Relaxed structures from a DFT study of the Σ5 (210)[001] symmetric tilt grain boundary in β-Sn

They can include metastable forms and reference structures, such as a clean host or a free molecule. Learned potentials proposed many of the starting structures, and made any amorphous part.

One form of the boundary (Sn44), relaxed in r2SCAN:
{"group": "Pccn", "cell": {"a": 3.189, "b": 29.359, "c": 13.156}, "sites": [["Sn", "4d", 0.25, 0.75, 0.0884], ["Sn", "8e", 0.1234, 0.2005, 0.106], ["Sn", "8e", 0.1324, 0.6591, 0.1935], ["Sn", "8e", 0.1337, 0.022, 0.8995], ["Sn", "8e", 0.1361, 0.1115, 0.5017], ["Sn", "8e", 0.1419, 0.5685, 0.797]]}

One form of the boundary (Sn48), relaxed in r2SCAN:
{"group": "Pcca", "cell": {"a": 31.849, "b": 3.189, "c": 13.156}, "sites": [["Sn", "4c", 0, 0.122, 0.75], ["Sn", "4d", 0.25, 0, 0.0594], ["Sn", "8f", 0.0415, 0.3728, 0.5502], ["Sn", "8f", 0.0829, 0.1113, 0.3515], ["Sn", "8f", 0.1234, 0.3748, 0.1506], ["Sn", "8f", 0.1666, 0.1209, 0.9543], ["Sn", "8f", 0.2045, 0.3677, 0.7542]]}

One form of the boundary (Sn44), relaxed in r2SCAN:
{"group": "Pccn", "cell": {"a": 3.189, "b": 29.359, "c": 13.156}, "sites": [["Sn", "4d", 0.25, 0.75, 0.0884], ["Sn", "8e", 0.1234, 0.2005, 0.106], ["Sn", "8e", 0.1325, 0.6591, 0.1935], ["Sn", "8e", 0.1336, 0.022, 0.8995], ["Sn", "8e", 0.1361, 0.1115, 0.5017], ["Sn", "8e", 0.1418, 0.5686, 0.797]]}

One form of the boundary (Sn48), relaxed in r2SCAN:
{"group": "Pcca", "cell": {"a": 31.848, "b": 3.189, "c": 13.156}, "sites": [["Sn", "4c", 0, 0.378, 0.75], ["Sn", "4e", 0.25, 0.5, 0.0594], ["Sn", "8f", 0.0415, 0.1271, 0.5502], ["Sn", "8f", 0.0829, 0.3889, 0.3515], ["Sn", "8f", 0.1234, 0.1253, 0.1507], ["Sn", "8f", 0.1666, 0.3791, 0.9543], ["Sn", "8f", 0.2045, 0.1322, 0.7542]]}

One form of the boundary (Sn44), relaxed in r2SCAN:
{"group": "Pnma", "cell": {"a": 13.156, "b": 29.44, "c": 3.189}, "sites": [["Sn", "4c", 0.0862, 0.25, 0.6869], ["Sn", "8d", 0.0019, 0.6114, 0.8533], ["Sn", "8d", 0.1007, 0.0216, 0.3636], ["Sn", "8d", 0.1137, 0.6994, 0.6668], ["Sn", "8d", 0.1909, 0.1592, 0.8121], ["Sn", "8d", 0.2032, 0.5685, 0.1377]]}

The cleaved cell (Sn44), relaxed in r2SCAN:
44
Lattice="3.1886 0 0 0 13.1556 0 0 0 42.3592" pbc="T T F"
Sn 0.442 5.262 7.27
Sn 2.343 10.442 7.316
Sn 0.716 8.032 8.374
Sn 0.739 2.309 8.516
Sn 2.126 4.661 9.956
Sn 2.471 11.42 10.07
Sn 0.495 0.805 11.106
Sn 1.148 7.411 11.241
Sn 2.011 9.958 12.587
Sn 2.739 3.341 12.685
Sn 1.09 12.614 13.828
Sn 0.408 5.99 13.865
Sn 2.745 8.603 15.224
Sn 1.983 2.001 15.271
Sn 1.146 4.682 16.516
Sn 0.431 11.279 16.518
Sn 2.688 0.676 17.895
Sn 2.044 7.27 17.861
Sn 1.142 9.91 19.142
Sn 0.409 3.34 19.161
Sn 2.795 5.94 20.548
Sn 1.942 12.516 20.566
Sn 1.208 2.003 21.748
Sn 0.337 8.578 21.749
Sn 2.376 4.559 23.193
Sn 2.384 11.117 23.195
Sn 0.359 2.038 24.676
Sn 1.179 8.602 24.675
Sn 1.917 5.934 25.834
Sn 2.817 12.514 25.836
Sn 1.205 3.381 27.3
Sn 0.353 9.969 27.296
Sn 1.966 0.665 28.487
Sn 2.783 7.238 28.479
Sn 0.246 4.635 29.893
Sn 1.276 11.223 29.902
Sn 3 1.913 31.141
Sn 1.725 8.5 31.124
Sn 1.345 5.851 32.661
Sn 0.209 12.413 32.669
Sn 1.509 2.995 33.572
Sn 0.03 9.544 33.566
Sn 1.603 0.456 35.088
Sn 3.115 6.998 35.089

The cleaved cell (Sn44), relaxed in r2SCAN:
44
Lattice="3.1886 0 0 0 13.1556 0 0 0 42.3592" pbc="T T F"
Sn 0.597 2.289 7.274
Sn 0.999 8.867 7.274
Sn 2.047 4.484 8.791
Sn 2.737 11.062 8.791
Sn 0.358 0.689 9.795
Sn 1.238 7.267 9.795
Sn 2.761 3.214 11.369
Sn 2.023 9.792 11.369
Sn 0.428 5.91 12.494
Sn 1.168 12.488 12.494
Sn 1.901 1.933 13.962
Sn 2.884 8.511 13.962
Sn 1.196 4.658 15.168
Sn 0.4 11.236 15.168
Sn 2.748 0.652 16.581
Sn 2.036 7.229 16.581
Sn 0.406 3.347 17.814
Sn 1.19 9.924 17.814
Sn 2.819 5.921 19.24
Sn 1.965 12.499 19.24
Sn 1.231 2 20.408
Sn 0.365 8.578 20.408
Sn 2.381 4.562 21.899
Sn 2.403 11.14 21.899
Sn 0.423 1.986 23.299
Sn 1.173 8.564 23.299
Sn 2.018 5.957 24.566
Sn 2.767 12.535 24.566
Sn 1.194 3.358 25.898
Sn 0.401 9.936 25.898
Sn 2.039 0.751 27.228
Sn 2.746 7.329 27.228
Sn 0.348 4.662 28.508
Sn 1.248 11.24 28.508
Sn 2.844 2.031 29.873
Sn 1.94 8.609 29.873
Sn 1.416 5.926 31.149
Sn 0.179 12.503 31.149
Sn 1.856 3.252 32.639
Sn 2.928 9.83 32.639
Sn 1.642 0.413 33.586
Sn 3.143 6.991 33.586
Sn 3.179 4.443 35.086
Sn 1.605 11.021 35.086
